Relaxed crystal structures

CsCu4Sb2 (R-3m), relaxed in r2SCAN+rVV10:
{"group": "R-3m", "cell": {"a": 4.255, "c": 29.426}, "sites": [["Cs", "3a", 0, 0, 0], ["Cu", "6c", 0, 0, 0.1457], ["Cu", "6c", 0, 0, 0.4573], ["Sb", "6c", 0, 0, 0.2359]]}

CsCu4Sb2 (Cmmm), relaxed in r2SCAN+rVV10:
{"group": "Cmmm", "cell": {"a": 4.157, "b": 18.426, "c": 4.218}, "sites": [["Cs", "2a", 0, 0, 0], ["Cu", "4j", 0, 0.2144, 0.5], ["Cu", "4i", 0, 0.2889, 0], ["Sb", "4j", 0, 0.3668, 0.5]]}

CsPd4Sb2 (Cmmm), relaxed in r2SCAN+rVV10:
{"group": "Cmmm", "cell": {"a": 4.184, "b": 20.36, "c": 3.98}, "sites": [["Cs", "2a", 0, 0, 0], ["Pd", "4j", 0, 0.2009, 0.5], ["Pd", "4i", 0, 0.2955, 0], ["Sb", "4j", 0, 0.3761, 0.5]]}

CsAu4Sb2 (Cmmm), relaxed in r2SCAN+rVV10:
{"group": "Cmmm", "cell": {"a": 4.545, "b": 17.667, "c": 4.666}, "sites": [["Cs", "2a", 0, 0, 0], ["Au", "4j", 0, 0.2015, 0.5], ["Au", "4i", 0, 0.3035, 0], ["Sb", "4j", 0, 0.3813, 0.5]]}

CsAu4Sb2 (Pbam), relaxed in r2SCAN+rVV10:
{"group": "Pbam", "cell": {"a": 4.603, "b": 17.698, "c": 4.636}, "sites": [["Cs", "2a", 0, 0, 0], ["Au", "4h", 0.0083, 0.2029, 0.5], ["Au", "4g", 0.9005, 0.3058, 0], ["Sb", "4h", 0.0178, 0.3791, 0.5]]}

CsAu4Sb2 (I4/mmm), relaxed in r2SCAN+rVV10:
{"group": "I4/mmm", "cell": {"a": 5.556, "c": 14.143}, "sites": [["Cs", "2a", 0, 0, 0], ["Au", "8f", 0.25, 0.25, 0.25], ["Sb", "4e", 0, 0, 0.3826]]}

CsAu4Sb2 (R-3m), relaxed in r2SCAN+rVV10:
{"group": "R-3m", "cell": {"a": 4.636, "c": 29.659}, "sites": [["Cs", "3a", 0, 0, 0], ["Au", "6c", 0, 0, 0.1475], ["Au", "6c", 0, 0, 0.4387], ["Sb", "6c", 0, 0, 0.2417]]}

CsPt4Sb2 (Cmmm), relaxed in r2SCAN+rVV10:
{"group": "Cmmm", "cell": {"a": 4.032, "b": 20.895, "c": 3.989}, "sites": [["Cs", "2a", 0, 0, 0], ["Pt", "4j", 0, 0.2021, 0.5], ["Pt", "4i", 0, 0.3, 0], ["Sb", "4j", 0, 0.379, 0.5]]}

RbPt4Sb2 (Cmmm), relaxed in r2SCAN+rVV10:
{"group": "Cmmm", "cell": {"a": 4.011, "b": 20.365, "c": 3.976}, "sites": [["Rb", "2a", 0, 0, 0], ["Pt", "4j", 0, 0.2009, 0.5], ["Pt", "4i", 0, 0.3018, 0], ["Sb", "4j", 0, 0.3833, 0.5]]}

CsPt4Sb2 (I4/mmm), relaxed in r2SCAN+rVV10:
{"group": "I4/mmm", "cell": {"a": 5.422, "c": 13.344}, "sites": [["Cs", "2a", 0, 0, 0], ["Pt", "8f", 0.25, 0.25, 0.25], ["Sb", "4e", 0, 0, 0.3818]]}

RbIr4Sb2 (Cmmm), relaxed in r2SCAN+rVV10:
{"group": "Cmmm", "cell": {"a": 3.971, "b": 20.461, "c": 3.867}, "sites": [["Rb", "2a", 0, 0, 0], ["Ir", "4j", 0, 0.2025, 0.5], ["Ir", "4i", 0, 0.2927, 0], ["Sb", "4j", 0, 0.3819, 0.5]]}

RbPt4Sb2 (Cmmm), relaxed in r2SCAN:
{"group": "Cmmm", "cell": {"a": 4.042, "b": 20.593, "c": 3.999}, "sites": [["Rb", "2a", 0, 0, 0], ["Pt", "4j", 0, 0.2013, 0.5], ["Pt", "4i", 0, 0.3011, 0], ["Sb", "4j", 0, 0.3813, 0.5]]}

RbPt4Sb2 (C2/m), relaxed in r2SCAN+rVV10:
{"group": "C2/m", "cell": {"a": 8.352, "b": 4.047, "c": 9.489, "beta": 97.09}, "sites": [["Rb", "2a", 0, 0, 0], ["Pt", "4i", 0.1411, 0, 0.4463], ["Pt", "4i", 0.434, 0, 0.3419], ["Sb", "4i", 0.2656, 0, 0.7352]]}

RbPt4Sb2 (Cmcm), relaxed in r2SCAN+rVV10:
{"group": "Cmcm", "cell": {"a": 4.147, "b": 8.211, "c": 18.637}, "sites": [["Rb", "4c", 0, 0.9094, 0.25], ["Pt", "8f", 0, 0.1519, 0.973], ["Pt", "8f", 0, 0.4653, 0.9202], ["Sb", "8f", 0, 0.2193, 0.1174]]}
